Relaxed surfaces of ScWC2 (Fd-3m)

Miller indices refer to the conventional cell with roughly a = 8.9 Å. A slab's termination, or an adsorbate's site, needn't be the most stable one. Unless it was free, the lattice is the bulk crystal's, which may come from another functional.

A (100) slab (16 C, 8 Sc and 8 W atoms), relaxed in r2SCAN:
32
Lattice="6.308 0 0 0 6.308 0 0 0 21.7023" pbc="T T F"
C 0.133 0 7.443
C 3.021 0 7.443
Sc 4.731 1.579 7.466
C 0.105 3.154 7.515
C 3.049 3.154 7.515
Sc 4.731 4.729 7.466
W 1.577 1.56 7.714
W 1.577 4.748 7.714
C 1.577 1.636 9.657
C 4.731 1.644 9.735
C 1.577 4.672 9.657
C 4.731 4.664 9.735
Sc 3.203 0 9.783
Sc 6.259 0 9.783
W 3.25 3.154 9.771
W 6.212 3.154 9.771
Sc 1.577 1.626 11.919
W 4.731 1.673 11.931
W 4.731 4.635 11.931
Sc 1.577 4.682 11.919
C 3.213 0 12.046
C 6.249 0 12.046
C 3.221 3.154 11.967
C 6.241 3.154 11.967
W 0.017 0 13.989
W 3.138 0 13.989
C 4.731 1.472 14.187
Sc 3.156 3.154 14.237
Sc 6.306 3.154 14.237
C 4.731 4.836 14.187
C 1.577 1.444 14.259
C 1.577 4.865 14.259

A (100) slab with H added as an adsorbate (16 C, 1 H, 8 Sc and 8 W atoms), relaxed in r2SCAN with the first 16 atoms held:
33
Lattice="6.308 0 0 0 6.308 0 0 0 21.7023" pbc="T T F"
C 0.133 0 6.193
C 3.021 0 6.193
Sc 4.731 1.579 6.216
Sc 4.731 4.729 6.216
C 0.105 3.154 6.265
C 3.049 3.154 6.265
W 1.577 1.56 6.464
W 1.577 4.748 6.464
C 1.577 1.636 8.407
C 1.577 4.672 8.407
Sc 3.203 0 8.533
Sc 6.259 0 8.533
C 4.731 1.644 8.485
W 3.25 3.154 8.521
W 6.212 3.154 8.521
C 4.731 4.664 8.485
Sc 1.577 1.633 10.654
W 4.731 1.688 10.663
C 3.199 3.159 10.71
C 6.263 3.159 10.71
W 4.731 4.61 10.653
Sc 1.577 4.676 10.685
C 3.217 0 10.789
C 6.245 0 10.788
W 3.201 0.056 12.714
W 6.261 0.056 12.714
Sc 3.172 3.154 12.947
Sc 6.29 3.154 12.947
C 1.577 1.428 13.01
C 4.731 1.486 12.958
C 4.731 4.862 12.956
C 1.577 4.845 13.096
H 1.577 4.528 14.172

A (100) slab with H added as an adsorbate (16 C, 1 H, 8 Sc and 8 W atoms), relaxed in r2SCAN with the first 16 atoms held:
33
Lattice="6.308 0 0 0 6.308 0 0 0 21.7023" pbc="T T F"
C 0.133 0 6.193
C 3.021 0 6.193
Sc 4.731 1.579 6.216
Sc 4.731 4.729 6.216
C 0.105 3.154 6.265
C 3.049 3.154 6.265
W 1.577 1.56 6.464
W 1.577 4.748 6.464
C 1.577 1.636 8.407
C 1.577 4.672 8.407
Sc 3.203 0 8.533
Sc 6.259 0 8.533
C 4.731 1.644 8.485
W 3.25 3.154 8.521
W 6.212 3.154 8.521
C 4.731 4.664 8.485
Sc 1.576 4.673 10.646
Sc 1.576 1.62 10.66
W 4.731 1.693 10.684
C 3.204 3.149 10.709
C 6.257 3.15 10.71
W 4.731 4.626 10.66
C 3.216 6.302 10.799
C 6.246 6.303 10.798
W 0.044 6.267 12.731
W 3.111 6.264 12.731
Sc 0.02 3.169 12.947
Sc 3.132 3.166 12.945
C 1.576 1.415 13.015
C 4.732 1.431 13.009
C 1.578 4.836 12.996
C 4.729 4.822 12.952
H 4.729 2.045 13.955
